Relaxed surfaces of KBaYB6O12 (R3)

Miller indices refer to the conventional cell with roughly a = 7.2 Å, c = 17.9 Å. A slab's termination, or an adsorbate's site, needn't be the most stable one. Unless it was free, the lattice is the bulk crystal's, which may come from another functional.

A (0001) slab (12 B, 2 Ba, 2 K, 24 O and 2 Y atoms), relaxed in r2SCAN with the first 20 atoms held:
42
Lattice="7.1965 0 0 -3.5983 6.2324 0 0 0 25.9335" pbc="T T F"
O 5.859 0.327 11.544
O 0.953 0.995 11.544
B -0.398 1.36 11.545
O -0.779 2.631 11.536
O 1.709 4.242 11.536
O 3.984 4.91 11.544
B 2.619 5.208 11.545
O -0.93 5.592 11.536
B -2.221 5.897 11.545
K 3.598 2.077 12.188
Ba 0 4.155 13.746
B 5.803 0.277 14.505
O 4.498 0.498 14.546
B 0.937 1.068 14.505
O -0.445 1.305 14.486
O 1.781 2.088 14.546
O 4.516 3.646 14.546
B 4.055 4.887 14.505
O 2.69 5.194 14.486
O -2.245 5.965 14.486
O 2.705 1.026 8.533
O 4.956 1.83 8.533
O 3.134 3.377 8.533
B 4.07 0.738 8.603
B 2.202 2.339 8.603
B 4.523 3.156 8.603
Ba 0 0 8.683
O 0.901 2.521 8.737
O -1.866 4.192 8.737
O 0.965 5.752 8.737
Y 0 4.155 10.094
Y 3.598 2.077 16.096
O 2.632 0.475 17.226
O 5.469 2.041 17.226
O 2.694 3.716 17.226
O 0.475 2.861 17.412
B -0.907 3.068 17.368
B 1.395 3.913 17.368
O -1.358 4.39 17.412
O 0.883 5.214 17.412
B -0.488 5.484 17.368
K 0 0 17.807

A (01-15) slab (24 B, 4 Ba, 4 K, 48 O and 4 Y atoms), relaxed in r2SCAN with the first 36 atoms held:
84
Lattice="7.1965 0 0 3.5983 11.9193 0 0 0 27.4041" pbc="T T F"
B 4.535 2.344 11.421
O 0.9 1.868 11.736
B 2.205 1.656 11.809
B 3.2 7.635 11.754
O 4.551 7.317 11.933
K 7.197 8.576 11.963
O 4.951 1.172 12.059
Y 7.197 3.907 12.139
O 2.26 6.735 12.26
Ba 3.598 11.15 12.302
O 2.69 0.5 12.438
B 4.055 0.241 12.605
B 4.975 6.157 12.586
O 6.267 5.888 12.729
B 2.619 5.557 12.924
O 3.984 5.297 13.07
O 8.114 11.1 13.249
O 1.709 4.711 13.391
O 5.379 9.742 14.013
O 6.417 3.308 14.181
O 3.153 9.03 14.345
B 4.535 8.832 14.478
B 6.799 2.204 14.811
O 8.096 8.356 14.793
B 9.402 8.144 14.865
O 0.953 1.885 14.99
K 3.598 3.144 15.02
O 4.951 7.66 15.116
Y 7.197 10.395 15.196
O 5.859 1.304 15.317
Ba 7.197 5.719 15.359
O 2.69 6.988 15.494
B 1.377 0.726 15.643
B 4.055 6.729 15.661
O 2.668 0.456 15.785
B 6.217 0.126 15.981
O 8.972 8.674 8.006
O 2.901 2.497 8.272
B 8.085 7.765 8.342
O 6.705 7.958 8.261
B 3.259 1.3 8.676
B 5.771 7.052 8.722
O 4.463 7.288 8.727
O 4.606 0.903 8.837
O 8.493 6.515 8.896
K 7.32 1.925 9.001
O 2.302 0.321 9.054
Y 3.51 9.27 9.143
O 6.231 5.819 9.237
Ba 3.508 4.663 9.388
B 7.595 5.603 9.444
B 8.571 11.635 9.467
O 9.861 11.308 9.602
B 6.22 11.067 9.741
O 7.568 10.827 10.005
O 8.057 4.564 10.141
O 5.277 10.223 10.17
O 5.373 3.258 10.953
O 2.812 8.746 11.137
O 3.152 2.563 11.331
O 3.985 11.767 16.083
O 4.523 5.637 16.247
O 8.902 11.204 16.444
O 1.819 4.304 17.115
O 6.482 9.802 17.268
O 6.785 3.542 17.381
B 8.165 3.398 17.587
B 6.884 8.709 17.927
B 5.854 2.694 17.994
O 4.541 2.939 17.968
K 3.749 9.641 18.116
Y 3.71 5.064 18.193
O 8.228 8.504 18.24
Ba 3.525 0.404 18.325
O 1.389 2.258 18.27
O 5.968 7.735 18.311
O 6.33 1.522 18.595
B 0.512 1.217 18.72
O 2.76 6.956 18.713
B 8.669 7.259 18.736
B 6.342 6.543 18.989
O 1.021 0.094 19.145
O 7.708 6.365 19.187
O 5.446 5.634 19.313
